Relaxed point defects in HgZn3Te4 (P-43m)

Each is one defect in a periodic cell, named by the atoms that it adds and removes. Nearby atoms may have rearranged, and its site needn't be the most stable one. Unless it was free, the lattice is the bulk crystal's, which may come from another functional.

One Te vacancy (Hg6Te23Zn18, charge +2), relaxed in r2SCAN+rVV10:
47
Lattice="-6.1913 -6.1913 6.1913 -6.1913 6.1913 6.1913 -6.1913 0 -12.3827" pbc="T T T"
Te -7.826 -1.615 -10.703
Te -7.841 1.548 -7.747
Zn -8.915 -2.718 -6.568
Zn -9.31 3.067 -6.153
Hg -6.147 -0.004 -6.123
Te -10.782 1.613 -4.582
Te -7.813 -1.626 -4.53
Zn -3.087 0.002 -3.085
Zn -9.288 0.056 -3.109
Zn -12.363 3.062 -3.108
Zn -6.173 3.057 -3.079
Zn -12.78 -2.736 -2.723
Te -10.715 -1.651 -1.653
Te -7.806 -4.54 -1.614
Te -16.885 -1.622 -1.644
Te -4.562 -1.615 -1.621
Te -13.953 1.556 -1.631
Te -7.8 1.608 -1.604
Te -10.8 4.539 -1.567
Hg -12.27 -0.003 0.008
Hg -6.202 -0.047 -0.035
Zn -9.261 3.075 0.032
Zn -9.301 -3.119 0.05
Te -10.759 -4.592 1.637
Te -13.929 -1.645 1.565
Te -7.822 -1.599 1.605
Te -10.736 1.6 1.628
Te -4.623 1.616 1.567
Te -7.802 4.589 1.622
Zn -6.208 -3.105 3.027
Zn -3.165 0.062 3.05
Zn -9.275 -0.003 3.122
Zn -12.327 3.069 3.085
Zn -6.185 3.091 3.076
Zn -15.102 -0.366 3.455
Te -4.629 -1.579 4.528
Te -7.807 -4.522 4.579
Te -10.767 -1.616 4.567
Te -7.793 1.632 4.577
Hg -6.494 5.857 5.874
Zn -9.332 -3.103 6.198
Hg -12.388 -0.041 6.173
Hg -6.188 0.036 6.18
Zn -9.282 3.092 6.187
Te -7.845 -1.562 7.761
Te -10.807 1.631 7.756
Zn -9.335 0.073 9.22

One Te vacancy (Hg6Te23Zn18, charge -2), relaxed in r2SCAN+rVV10:
47
Lattice="-6.1913 -6.1913 6.1913 -6.1913 6.1913 6.1913 -6.1913 0 -12.3827" pbc="T T T"
Te -7.668 -1.447 -10.887
Te -7.991 1.512 -7.713
Te -10.698 -1.902 -7.644
Hg -6.128 -0.148 -6.335
Zn -9.455 3.147 -6.238
Zn -9.126 -3.827 -5.71
Hg -11.781 -4.83 -4.81
Te -7.795 -1.68 -4.645
Te -10.852 1.579 -4.603
Zn -9.302 -0.048 -3.206
Zn -6.215 3.042 -3.153
Zn -12.769 -3.147 -3.081
Zn -6.161 -3.062 -3.087
Zn -12.422 3.195 -3.147
Zn -2.993 0.067 -3.047
Te -10.641 4.735 -1.901
Te -10.793 -1.802 -1.812
Te -7.803 -4.614 -1.712
Te -13.961 1.588 -1.694
Te -4.517 -1.611 -1.616
Te -7.841 1.559 -1.646
Hg -12.342 -0.131 -0.173
Zn -9.298 -3.166 -0.059
Zn -9.352 3.186 -0.134
Hg -6.176 -0.022 0.007
Te -13.986 -1.656 1.527
Te -10.808 1.612 1.501
Te -10.777 -4.654 1.573
Te -7.84 -1.656 1.591
Te -7.817 4.554 1.587
Te -4.591 1.576 1.683
Zn -15.294 0.603 2.26
Zn -9.308 0.026 3.039
Zn -3.141 -0.239 3.126
Zn -6.272 -3.152 3.183
Zn -6.132 3.172 3.178
Te -10.774 -1.663 4.52
Te -7.792 1.587 4.578
Te -7.646 -4.735 4.757
Te -4.809 4.788 4.81
Zn -9.269 -3.214 6.129
Hg -6.153 -0.156 6.111
Hg -12.378 -0.029 6.155
Zn -9.187 3.132 6.268
Te -7.977 -1.557 7.779
Te -10.806 1.643 7.788
Zn -9.45 -0.036 9.382

One Te vacancy (Hg6Te23Zn18, charge -1, atomic moments summing to 0.5 μB), relaxed in r2SCAN+rVV10:
47
Lattice="-6.1913 -6.1913 6.1913 -6.1913 6.1913 6.1913 -6.1913 0 -12.3827" pbc="T T T"
Te -7.921 1.547 -7.847
Zn -9.097 -2.944 -6.455
Hg -6.191 -0.008 -6.291
Zn -9.447 3.115 -6.344
Te -7.834 -1.648 -4.597
Te -10.819 1.599 -4.618
Hg -10.861 -4.669 -4.46
Zn -12.614 -3.127 -3.225
Zn -12.512 3.126 -3.229
Zn -9.371 -0.025 -3.132
Zn -6.201 2.996 -3.139
Zn -3.003 0.032 -3.011
Te -7.831 -4.654 -1.653
Te -10.849 -1.716 -1.724
Te -14.022 1.527 -1.703
Te -10.788 4.554 -1.718
Te -4.583 -1.642 -1.639
Te -7.841 1.548 -1.631
Zn -9.349 -3.147 -0.058
Hg -6.188 -0.051 0.019
Hg -12.371 -0.049 -0.046
Zn -9.301 3.108 -0.044
Te -1.451 -1.44 1.424
Te -13.969 -1.76 1.5
Te -10.755 -4.671 1.596
Te -7.868 -1.675 1.584
Te -10.792 1.593 1.564
Te -4.609 1.607 1.62
Te -7.823 4.552 1.606
Zn -15.373 -0.116 2.951
Zn -3.099 -0.145 2.972
Zn -6.356 -3.254 3.117
Zn -9.313 -0.023 3.076
Zn -12.393 3.042 3.095
Zn -6.141 3.15 3.162
Te -10.797 -1.679 4.521
Te -4.678 -1.668 4.532
Te -7.827 1.598 4.553
Te -7.634 -4.79 4.773
Te -4.836 4.76 4.786
Zn -9.27 -3.232 6.066
Hg -12.358 -0.059 6.194
Hg -6.254 -0.051 6.203
Zn -9.204 3.149 6.239
Te -7.986 -1.592 7.751
Te -10.799 1.642 7.775
Zn -9.52 -0.1 9.323

One Te vacancy (Hg6Te23Zn18, charge -3, atomic moments summing to 0.5 μB), loosely relaxed in r2SCAN+rVV10:
47
Lattice="-6.1913 -6.1913 6.1913 -6.1913 6.1913 6.1913 -6.1913 0 -12.3827" pbc="T T T"
Te -7.635 -1.416 -10.889
Te -10.696 -1.81 -7.731
Te -7.994 1.517 -7.695
Te -10.972 4.785 -7.58
Hg -6.184 -0.183 -6.305
Zn -9.425 3.156 -6.215
Zn -9.277 -3.88 -5.844
Hg -11.69 -4.661 -5.043
Te -7.85 -1.752 -4.652
Te -10.834 1.577 -4.594
Zn -9.313 -0.092 -3.195
Zn -6.227 3.038 -3.172
Zn -12.698 -3.301 -3.137
Zn -6.179 -3.071 -3.07
Zn -2.996 0.062 -3.071
Zn -12.405 3.195 -3.144
Te -10.813 -1.823 -1.793
Te -10.646 4.707 -1.833
Te -7.786 -4.617 -1.661
Te -13.91 1.571 -1.698
Te -4.516 -1.613 -1.612
Te -7.85 1.543 -1.65
Zn -9.295 -3.16 -0.053
Hg -12.349 -0.172 -0.139
Zn -9.373 3.146 -0.103
Hg -6.177 -0.015 0.005
Te -10.817 1.591 1.539
Te -10.79 -4.662 1.568
Te -14.012 -1.631 1.581
Te -7.845 -1.64 1.6
Te -7.8 4.535 1.589
Te -4.589 1.608 1.652
Zn -15.438 0.66 2.326
Zn -3.138 -0.173 3.084
Zn -9.319 0.02 3.072
Zn -6.259 -3.131 3.173
Zn -6.123 3.171 3.193
Te -10.783 -1.672 4.535
Te -7.792 1.589 4.594
Te -7.647 -4.73 4.725
Zn -9.246 -3.198 6.121
Hg -6.153 -0.161 6.135
Hg -12.354 0.003 6.188
Zn -9.161 3.16 6.287
Te -7.948 -1.582 7.809
Te -10.766 1.659 7.814
Zn -9.408 -0.03 9.385

One Hg vacancy (Hg5Te24Zn18, charge -2), relaxed in r2SCAN+rVV10:
47
Lattice="-6.1913 -6.1913 6.1913 -6.1913 6.1913 6.1913 -6.1913 0 -12.3827" pbc="T T T"
Zn -9.195 -0.089 -9.371
Te -10.74 -1.625 -7.829
Te -7.827 1.632 -7.82
Zn -9.384 3.158 -6.284
Hg -6.203 -0.002 -6.231
Zn -9.376 -3.18 -6.121
Te -10.959 -4.743 -4.763
Te -13.802 4.754 -4.763
Te -7.816 -1.624 -4.585
Te -10.786 1.623 -4.589
Zn -12.325 -3.181 -3.183
Zn -12.484 3.156 -3.177
Zn -6.18 -3.073 -3.078
Zn -9.293 0.013 -3.115
Zn -2.995 0.105 -3.007
Te -7.807 -4.584 -1.621
Te -10.771 -1.631 -1.64
Te -4.532 -1.602 -1.612
Te -14.02 1.63 -1.637
Te -7.789 1.608 -1.603
Te -10.767 4.576 -1.644
Zn -9.283 -3.084 0.005
Hg -12.417 -0.014 -0.046
Hg -6.146 -0.011 0.029
Zn -9.285 3.12 0.002
Te -10.763 -4.588 1.621
Te -14.034 -1.599 1.605
Te -7.793 -1.625 1.636
Te -10.784 1.606 1.6
Te -4.547 1.629 1.633
Te -7.799 4.583 1.638
Zn -15.571 0.105 3.006
Zn -12.394 -3.073 3.07
Zn -9.277 0.012 3.11
Zn -6.246 -3.183 3.177
Zn -6.087 3.157 3.169
Te -10.747 -1.634 4.58
Te -7.786 1.626 4.584
Te -7.607 -4.743 4.762
Te -4.768 4.753 4.76
Zn -9.185 -3.181 6.126
Hg -6.187 -0.058 6.183
Hg -12.357 -0.005 6.212
Zn -9.188 3.16 6.281
Te -7.824 -1.617 7.826
Te -10.746 1.63 7.815
Zn -9.375 -0.085 9.367

One Hg vacancy (Hg5Te24Zn18, charge -1, atomic moments summing to 0.6 μB), relaxed in r2SCAN+rVV10:
47
Lattice="-6.1913 -6.1913 6.1913 -6.1913 6.1913 6.1913 -6.1913 0 -12.3827" pbc="T T T"
Te -7.657 -1.398 -10.895
Zn -9.245 -0.03 -9.324
Te -7.842 1.646 -7.794
Zn -9.38 3.199 -6.263
Zn -9.381 -3.194 -6.152
Hg -6.216 -0.008 -6.214
Te -10.931 -4.783 -4.727
Te -13.997 -1.627 -4.57
Te -7.84 -1.645 -4.596
Te -10.775 1.634 -4.603
Zn -12.35 -3.203 -3.175
Zn -12.424 3.172 -3.174
Zn -6.192 -3.088 -3.09
Zn -9.295 0.006 -3.117
Zn -3.037 0.057 -3.043
Te -10.775 -1.65 -1.656
Te -14.004 1.65 -1.657
Te -7.805 -4.59 -1.618
Te -4.564 -1.604 -1.617
Te -7.793 1.599 -1.604
Te -10.763 4.585 -1.623
Hg -12.399 -0.012 -0.055
Zn -9.285 -3.091 0.004
Hg -6.161 -0.012 0.041
Zn -9.279 3.109 0.005
Te -10.771 -4.593 1.618
Te -14.008 -1.598 1.606
Te -10.779 1.601 1.601
Te -4.57 1.654 1.646
Te -7.796 4.591 1.623
Te -7.789 -1.647 1.653
Zn -15.529 0.058 3.037
Zn -12.388 -3.084 3.082
Zn -9.274 0.01 3.109
Zn -6.219 -3.209 3.167
Zn -6.122 3.188 3.173
Te -10.727 -1.649 4.585
Te -4.568 -1.631 4.563
Te -7.787 1.641 4.59
Te -7.645 -4.784 4.73
Zn -9.183 -3.191 6.145
Hg -12.344 -0.009 6.194
Hg -6.189 -0.034 6.185
Zn -9.19 3.192 6.247
Te -10.721 1.64 7.794
Zn -9.332 -0.057 9.327
Te -10.926 -1.388 10.917

One Zn vacancy (Hg6Te24Zn17, charge -2), relaxed in r2SCAN+rVV10:
47
Lattice="-6.1913 -6.1913 6.1913 -6.1913 6.1913 6.1913 -6.1913 0 -12.3827" pbc="T T T"
Te -7.798 -1.584 -10.763
Zn -9.246 0.031 -9.179
Te -7.735 1.735 -7.927
Te -10.759 -1.624 -7.764
Te -10.766 4.575 -7.802
Hg -6.317 0.058 -6.293
Zn -9.261 2.984 -6.235
Zn -9.325 -3.207 -6.126
Hg -12.469 -0.118 -6.101
Te -7.806 -1.597 -4.592
Te -10.787 1.595 -4.58
Te -13.949 -1.724 -4.461
Te -10.859 -4.461 -4.448
Zn -6.209 -3.083 -3.113
Zn -3.092 0.059 -3.088
Zn -12.387 3.089 -3.084
Zn -9.324 -0.035 -3.037
Te -10.809 -1.727 -1.733
Te -7.808 -4.571 -1.621
Te -4.571 -1.6 -1.621
Te -13.998 1.594 -1.608
Te -7.797 1.629 -1.618
Te -10.764 4.613 -1.621
Hg -12.286 -0.102 -0.108
Zn -9.314 -3.007 -0.043
Hg -6.192 0.015 0.008
Zn -9.304 3.113 -0.012
Hg -18.427 0.041 0.085
Te -10.778 -4.58 1.569
Te -14.003 -1.607 1.57
Te -7.801 -1.602 1.628
Te -10.793 1.61 1.592
Te -4.565 1.608 1.623
Te -7.811 4.593 1.62
Zn -12.389 -3.085 3.049
Zn -15.506 0.047 2.986
Zn -6.184 -3.092 3.129
Zn -9.285 0.038 3.1
Zn -6.18 3.093 3.097
Te -7.786 -4.576 4.629
Te -10.766 -1.608 4.56
Te -7.78 1.612 4.606
Zn -9.25 -3.018 6.238
Hg -12.384 0.007 6.167
Zn -9.267 3.108 6.206
Te -10.778 1.623 7.802
Zn -9.251 -0.036 9.216

One Zn vacancy (Hg6Te24Zn17, charge -1, atomic moments summing to 0.6 μB), relaxed in r2SCAN+rVV10:
47
Lattice="-6.1913 -6.1913 6.1913 -6.1913 6.1913 6.1913 -6.1913 0 -12.3827" pbc="T T T"
Te -7.801 -1.581 -10.754
Zn -9.266 0.045 -9.22
Te -7.782 1.749 -7.898
Te -10.75 -1.62 -7.775
Hg -6.25 0.075 -6.296
Zn -9.299 -3.183 -6.151
Zn -9.297 3.027 -6.201
Hg -12.288 -6.127 -6.103
Hg -12.444 -0.138 -6.099
Te -7.797 -1.576 -4.619
Te -10.795 1.583 -4.572
Te -10.835 -4.432 -4.463
Te -13.966 -1.741 -4.442
Zn -6.201 -3.08 -3.128
Zn -9.312 -0.038 -3.056
Zn -3.09 0.043 -3.09
Zn -12.387 3.092 -3.084
Te -10.796 -1.745 -1.739
Te -7.795 -4.564 -1.62
Te -16.971 -1.595 -1.589
Te -4.569 -1.61 -1.623
Te -13.983 1.588 -1.609
Te -7.808 1.62 -1.621
Te -10.757 4.615 -1.639
Hg -12.3 -0.12 -0.11
Zn -9.298 -3.022 -0.037
Hg -6.194 0.002 -0.003
Zn -9.304 3.109 -0.01
Te -10.767 -4.565 1.579
Te -14.01 -1.597 1.582
Te -7.798 -1.608 1.624
Te -10.792 1.59 1.582
Te -4.584 1.617 1.612
Te -7.808 4.582 1.62
Zn -15.499 0.066 3.007
Zn -12.395 -3.088 3.056
Zn -6.18 -3.097 3.115
Zn -9.288 0.016 3.1
Zn -6.184 3.092 3.111
Te -7.792 -4.566 4.619
Te -10.769 -1.62 4.569
Te -7.781 1.586 4.618
Zn -9.258 -3.033 6.233
Hg -12.382 0.001 6.172
Zn -9.267 3.102 6.203
Te -10.767 1.615 7.805
Zn -9.261 -0.03 9.245

One interstitial Te atom (Hg6Te25Zn18, charge -2), loosely relaxed in r2SCAN+rVV10:
49
Lattice="-6.1913 -6.1913 6.1913 -6.1913 6.1913 6.1913 -6.1913 0 -12.3827" pbc="T T T"
Te -7.808 1.638 -7.812
Zn -9.223 -3.075 -6.248
Hg -12.328 0.038 -6.185
Hg -6.223 -0.03 -6.225
Zn -8.829 3.108 -5.831
Te -10.762 -4.584 -4.653
Te -10.737 1.76 -4.634
Te -13.921 -1.547 -4.506
Te -7.86 -1.547 -4.55
Zn -12.289 3.556 -3.4
Zn -12.318 -3.128 -3.104
Zn -6.268 -3.061 -3.085
Zn -9.386 0.052 -3.095
Zn -3.087 0.055 -3.111
Zn -15.251 0.212 -2.992
Zn -6.06 2.79 -2.581
Te -13.737 2.197 -1.838
Te -4.565 -1.619 -1.676
Te -10.72 4.759 -1.706
Te -10.763 -1.628 -1.593
Te -7.762 -4.512 -1.487
Te -7.895 1.384 -1.385
Te -15.027 -0.724 -0.585
Zn -9.508 3.054 -0.133
Hg -12.488 -0.017 -0.015
Zn -9.34 -3.077 0.075
Hg -6.128 -0.215 0.103
Te -1.642 -1.349 1.359
Te -8.072 4.558 1.441
Te -10.915 1.597 1.595
Te -4.674 1.589 1.61
Te -10.847 -4.584 1.68
Te -7.89 -1.623 1.713
Te -13.662 -1.787 2.298
Zn -6.723 2.856 2.89
Zn -9.485 -0.051 3.118
Zn -3.112 0.038 3.077
Zn -15.309 0.104 3.073
Zn -6.231 -3.078 3.152
Te -5.037 4.418 3.857
Te -7.835 -4.534 4.614
Te -4.582 -1.57 4.569
Te -8.01 1.482 4.64
Te -10.709 -1.666 4.797
Zn -9.333 3.139 6.223
Hg -12.363 -0.02 6.336
Zn -9.195 -3.098 6.358
Te -10.753 1.674 7.883
Hg -12.15 -0.124 12.005

One interstitial Te atom (Hg6Te25Zn18, charge -1, atomic moments summing to 0.6 μB), loosely relaxed in r2SCAN+rVV10:
49
Lattice="-6.1913 -6.1913 6.1913 -6.1913 6.1913 6.1913 -6.1913 0 -12.3827" pbc="T T T"
Zn -9.25 0.005 -9.264
Te -10.757 -1.58 -7.8
Te -7.692 1.546 -7.802
Zn -9.223 -3.036 -6.219
Hg -12.398 -0.054 -6.17
Hg -6.14 -0.092 -6.142
Zn -8.941 2.894 -5.926
Te -10.707 -4.531 -4.595
Te -10.751 1.603 -4.591
Te -13.963 -1.584 -4.463
Te -7.809 -1.588 -4.517
Zn -12.205 3.347 -3.248
Zn -3.011 0.048 -3.109
Zn -15.262 0.271 -3.093
Zn -12.276 -3.09 -3.049
Zn -9.305 0.006 -3.037
Zn -5.975 2.906 -2.762
Te -4.536 -1.57 -1.685
Te -13.762 2.019 -1.712
Te -10.673 4.694 -1.654
Te -7.762 -4.49 -1.553
Te -10.779 -1.565 -1.532
Te -7.777 1.484 -1.488
Te -15.46 -0.979 -0.749
Zn -9.417 3 -0.093
Zn -9.303 -3.046 0.042
Hg -12.729 -0.127 -0.005
Hg -6.144 -0.145 0.065
Te -1.611 -1.546 1.543
Te -10.895 1.536 1.517
Te -7.979 4.473 1.514
Te -10.747 -4.591 1.638
Te -4.554 1.573 1.612
Te -7.837 -1.6 1.684
Te -13.793 -1.823 2.1
Zn -6.398 2.819 2.979
Zn -6.172 -3.073 3.11
Zn -9.41 0.013 3.073
Zn -15.338 0.078 3.095
Zn -12.334 3.085 3.072
Te -7.901 -4.392 4.595
Te -7.902 1.519 4.618
Te -10.758 -1.537 4.732
Zn -9.292 3.171 6.134
Hg -6.299 -6.033 6.209
Zn -9.284 -2.977 6.309
Hg -12.47 0.014 6.31
Te -10.737 1.728 7.758
Te -11.665 -1.167 10.015

One interstitial Hg atom (Hg7Te24Zn18, charge +2), relaxed in r2SCAN+rVV10:
49
Lattice="-6.1913 -6.1913 6.1913 -6.1913 6.1913 6.1913 -6.1913 0 -12.3827" pbc="T T T"
Te -7.843 -1.638 -10.727
Te -7.859 1.631 -7.82
Hg -5.952 0.236 -6.445
Zn -9.32 -3.089 -6.246
Zn -9.321 3.078 -6.166
Te -10.931 -4.711 -4.715
Te -7.67 -1.475 -4.721
Te -10.802 1.598 -4.597
Zn -12.464 -3.072 -3.107
Hg -9.283 -3.111 -3.095
Zn -3.104 0.017 -3.077
Zn -9.288 0.067 -3.105
Zn -12.376 3.08 -3.115
Zn -6.219 3.079 -3.062
Te -4.566 -1.593 -1.599
Te -14.013 1.633 -1.642
Te -7.791 1.594 -1.589
Te -10.747 4.524 -1.626
Te -10.911 -1.472 -1.477
Hg -6.168 -0.01 0.008
Zn -9.251 3.087 -0.003
Zn -9.273 -3.075 0.061
Hg -12.606 0.244 0.255
Te -10.766 -4.555 1.649
Te -14.015 -1.656 1.631
Te -7.788 -1.588 1.616
Te -10.72 1.646 1.645
Te -4.582 1.621 1.594
Te -7.845 4.557 1.661
Zn -6.195 -3.088 3.085
Zn -15.483 -0.046 3.092
Zn -9.248 0.018 3.107
Zn -3.133 0.015 3.078
Zn -12.331 3.115 3.115
Zn -6.189 3.061 3.088
Te -10.724 -1.643 4.521
Te -7.814 -4.544 4.562
Te -4.595 -1.598 4.562
Te -7.792 1.621 4.592
Te -13.847 1.47 4.729
Hg -6.447 5.891 5.921
Zn -9.283 -3.102 6.197
Hg -6.21 -0.024 6.168
Zn -9.282 3.088 6.173
Hg -12.112 -0.301 6.45
Te -7.825 -1.588 7.785
Te -10.759 1.65 7.813
Zn -9.291 0.021 9.269
Te -10.722 -1.649 10.723

One interstitial Hg atom (Hg7Te24Zn18, charge +1, atomic moments summing to 0.6 μB), relaxed in r2SCAN+rVV10:
49
Lattice="-6.1913 -6.1913 6.1913 -6.1913 6.1913 6.1913 -6.1913 0 -12.3827" pbc="T T T"
Te -7.843 1.644 -7.835
Hg -5.994 0.203 -6.407
Zn -9.333 -3.063 -6.202
Zn -9.303 3.079 -6.168
Te -10.952 -4.744 -4.748
Te -7.65 -1.431 -4.736
Te -10.797 1.607 -4.591
Zn -12.414 -3.082 -3.115
Hg -9.283 -3.112 -3.097
Zn -6.174 -3.069 -3.069
Zn -15.461 0.018 -3.09
Zn -9.294 0.037 -3.102
Zn -3.117 0.018 -3.096
Zn -12.384 3.087 -3.1
Zn -6.212 3.082 -3.082
Te -4.571 -1.59 -1.598
Te -7.8 1.606 -1.598
Te -14.027 1.664 -1.614
Te -10.743 4.54 -1.635
Te -10.931 -1.441 -1.458
Zn -9.263 -3.064 0.02
Hg -6.18 -0.001 -0.002
Zn -9.272 3.09 -0.001
Hg -12.566 0.208 0.209
Te -10.754 -4.532 1.621
Te -1.663 -1.652 1.649
Te -14.018 -1.642 1.637
Te -7.785 -1.587 1.616
Te -4.578 1.614 1.589
Te -10.74 1.653 1.658
Te -7.846 4.54 1.668
Zn -6.192 -3.099 3.084
Zn -15.48 -0.012 3.091
Zn -9.267 0.009 3.105
Zn -3.119 0.016 3.079
Zn -6.192 3.046 3.089
Te -10.718 -1.661 4.536
Te -4.53 4.524 4.524
Te -7.808 -4.575 4.555
Te -4.6 -1.59 4.559
Te -7.804 1.612 4.595
Te -13.823 1.445 4.754
Hg -6.385 5.916 5.975
Zn -9.26 -3.113 6.196
Hg -6.204 -0.015 6.176
Zn -9.299 3.076 6.183
Hg -12.18 -0.268 6.393
Te -7.809 -1.591 7.793
Te -10.758 1.614 7.826

One interstitial Zn atom (Hg6Te24Zn19, charge +2), relaxed in r2SCAN+rVV10:
49
Lattice="-6.1913 -6.1913 6.1913 -6.1913 6.1913 6.1913 -6.1913 0 -12.3827" pbc="T T T"
Te -7.834 -1.619 -10.732
Te -7.855 1.615 -7.796
Hg -6 0.177 -6.382
Zn -9.313 -3.093 -6.251
Zn -9.321 3.082 -6.166
Te -10.845 -4.634 -4.63
Te -7.748 -1.556 -4.639
Te -10.806 1.604 -4.593
Zn -12.475 -3.087 -3.093
Zn -9.28 -3.108 -3.097
Zn -3.101 0.018 -3.066
Zn -9.289 0.077 -3.103
Zn -12.388 3.085 -3.111
Zn -6.215 3.081 -3.061
Te -7.746 -4.641 -1.552
Te -16.916 -1.629 -1.646
Te -10.828 -1.56 -1.559
Te -4.568 -1.603 -1.605
Te -14.009 1.618 -1.641
Te -7.792 1.597 -1.586
Te -10.76 4.524 -1.614
Hg -6.167 -0.016 0.009
Zn -9.252 3.092 0.002
Zn -9.28 -3.082 0.072
Hg -12.549 0.178 0.182
Te -13.999 -1.654 1.617
Te -7.793 -1.593 1.62
Te -10.724 1.623 1.62
Te -4.585 1.625 1.599
Te -7.843 4.578 1.65
Te -10.775 -4.568 1.651
Zn -6.194 -3.09 3.086
Zn -15.483 -0.069 3.09
Zn -9.25 0.021 3.108
Zn -3.13 0.018 3.081
Zn -12.32 3.097 3.1
Zn -6.187 3.084 3.086
Te -10.738 -1.624 4.526
Te -7.808 -4.542 4.572
Te -4.588 -1.603 4.56
Te -7.786 1.626 4.587
Hg -6.39 5.959 5.979
Zn -9.292 -3.097 6.193
Hg -6.208 -0.03 6.167
Zn -9.274 3.094 6.173
Hg -12.171 -0.229 6.393
Te -7.823 -1.598 7.788
Te -10.764 1.654 7.802
Zn -9.297 0.02 9.257

Te in place of one Hg atom (Hg5Te25Zn18, charge +1, atomic moments summing to 0.6 μB), relaxed in r2SCAN+rVV10:
48
Lattice="-6.1913 -6.1913 6.1913 -6.1913 6.1913 6.1913 -6.1913 0 -12.3827" pbc="T T T"
Te -7.762 1.574 -7.778
Zn -9.224 -3.01 -6.257
Hg -12.379 -0.011 -6.191
Hg -6.099 -0.034 -6.162
Zn -9.249 3.058 -6.196
Te -12.061 5.826 -5.857
Te -7.802 -1.561 -4.584
Te -10.79 1.636 -4.604
Te -10.679 -4.356 -4.477
Zn -6.208 -3.08 -3.124
Zn -9.292 0.051 -3.109
Zn -3.088 0.063 -3.08
Zn -12.386 3.065 -3.062
Zn -6.219 3.107 -3.109
Zn -12.465 -3.012 -3.022
Te -4.589 -1.584 -1.663
Te -10.757 4.6 -1.666
Te -7.762 -4.548 -1.584
Te -10.752 -1.583 -1.62
Te -13.978 1.587 -1.579
Te -7.802 1.624 -1.61
Zn -9.281 -3.077 -0.002
Hg -6.222 -0.052 -0.03
Hg -12.351 -0.046 0.039
Zn -9.308 3.103 -0.03
Te -10.764 -4.538 1.615
Te -14.034 -1.589 1.612
Te -7.815 -1.608 1.629
Te -10.782 1.635 1.599
Te -4.614 1.617 1.555
Te -7.86 4.606 1.595
Te -1.804 -1.741 1.711
Zn -6.295 3.045 2.99
Zn -6.195 -3.099 3.087
Zn -9.31 0.018 3.074
Zn -15.44 0.072 3.117
Zn -3.167 0.107 3.124
Te -4.487 4.445 4.39
Te -10.758 -1.623 4.548
Te -7.753 -4.587 4.616
Te -4.59 -1.59 4.561
Te -7.808 1.597 4.57
Zn -9.383 3.042 6.084
Zn -9.281 -3.101 6.169
Hg -12.392 -0.076 6.16
Te -7.824 -1.59 7.788
Te -10.817 1.609 7.765
Zn -9.262 0.099 9.222

Te in place of one Zn atom (Hg6Te25Zn17, charge +1, atomic moments summing to 0.6 μB), relaxed in r2SCAN+rVV10:
48
Lattice="-6.1913 -6.1913 6.1913 -6.1913 6.1913 6.1913 -6.1913 0 -12.3827" pbc="T T T"
Te -7.82 -1.591 -10.75
Te -8.042 1.355 -7.524
Zn -9.178 -3.029 -6.205
Hg -12.292 0.044 -6.238
Hg -5.981 -0.086 -6.102
Zn -9.382 3.171 -6.097
Te -10.491 -4.762 -4.704
Te -7.763 -1.57 -4.555
Te -10.806 1.63 -4.522
Te -12.814 -3.402 -3.373
Zn -3.083 0.002 -3.072
Zn -9.212 0.078 -3.09
Zn -12.422 3.121 -3.075
Te -7.747 -4.569 -1.58
Te -10.626 -1.575 -1.619
Te -4.564 -1.615 -1.62
Te -13.955 1.612 -1.587
Te -7.75 1.65 -1.593
Te -10.717 4.557 -1.647
Zn -9.217 -3.063 0.012
Hg -12.29 -0.044 -0.046
Hg -6.174 -0.03 -0.018
Zn -9.264 3.102 0.015
Te -10.701 -4.546 1.619
Te -13.927 -1.629 1.573
Te -7.812 -1.551 1.639
Te -10.774 1.635 1.594
Te -4.589 1.612 1.614
Te -7.802 4.595 1.622
Zn -12.363 -3.115 3.056
Zn -6.294 -3.102 3.098
Zn -3.217 -0.075 3.083
Zn -9.295 0.068 3.1
Zn -12.366 3.091 3.101
Zn -6.208 3.085 3.071
Zn -15.305 -0.072 3.166
Te -10.802 -1.58 4.505
Te -7.821 -4.579 4.633
Te -4.627 -1.698 4.597
Te -7.798 1.638 4.598
Te -4.59 4.558 4.558
Zn -9.405 -3.101 6.117
Hg -12.349 -0.032 6.212
Zn -9.283 3.109 6.201
Hg -6.19 6.151 6.184
Te -8.107 -1.324 7.611
Te -10.828 1.686 7.812
Zn -9.418 0.152 9.389

Te in place of one Zn atom (Hg6Te25Zn17, charge +3, atomic moments summing to 0.6 μB), relaxed in r2SCAN+rVV10:
48
Lattice="-6.1913 -6.1913 6.1913 -6.1913 6.1913 6.1913 -6.1913 0 -12.3827" pbc="T T T"
Te -7.96 1.425 -7.621
Zn -9.221 -3.006 -6.242
Hg -6.023 -0.093 -6.087
Zn -9.369 3.18 -6.107
Te -10.661 -4.738 -4.746
Te -7.792 -1.612 -4.564
Te -10.809 1.611 -4.569
Zn -9.203 0.087 -3.175
Te -12.403 -3.131 -3.066
Zn -3.101 -0.004 -3.096
Zn -12.396 3.112 -3.079
Zn -6.182 3.079 -3.052
Te -7.782 -4.555 -1.602
Te -4.561 -1.609 -1.62
Te -13.992 1.607 -1.608
Te -7.801 1.614 -1.58
Te -10.754 4.549 -1.621
Te -10.622 -1.433 -1.452
Hg -6.173 -0.033 -0.034
Zn -9.27 3.103 0.022
Zn -9.201 -3.144 0.076
Hg -12.465 0.075 0.122
Te -10.765 -4.548 1.639
Te -7.788 -1.572 1.619
Te -10.748 1.625 1.623
Te -4.609 1.626 1.596
Te -7.817 4.585 1.624
Te -13.995 -1.623 1.655
Zn -6.203 -3.113 3.036
Zn -3.184 -0.046 2.973
Zn -9.29 -0.001 3.101
Zn -12.351 3.096 3.114
Zn -6.217 3.091 3.076
Zn -15.411 -0.024 3.201
Te -7.798 -4.563 4.543
Te -4.582 -1.641 4.539
Te -10.776 -1.589 4.578
Te -7.822 1.622 4.573
Te -4.572 4.564 4.559
Zn -9.363 -3.187 6.108
Hg -6.104 0.065 6.063
Hg -6.339 6.073 6.071
Hg -12.412 -0.039 6.197
Zn -9.293 3.094 6.176
Te -7.929 -1.473 7.657
Te -10.783 1.61 7.759
Te -7.815 4.551 7.813
Zn -9.376 0.084 9.341
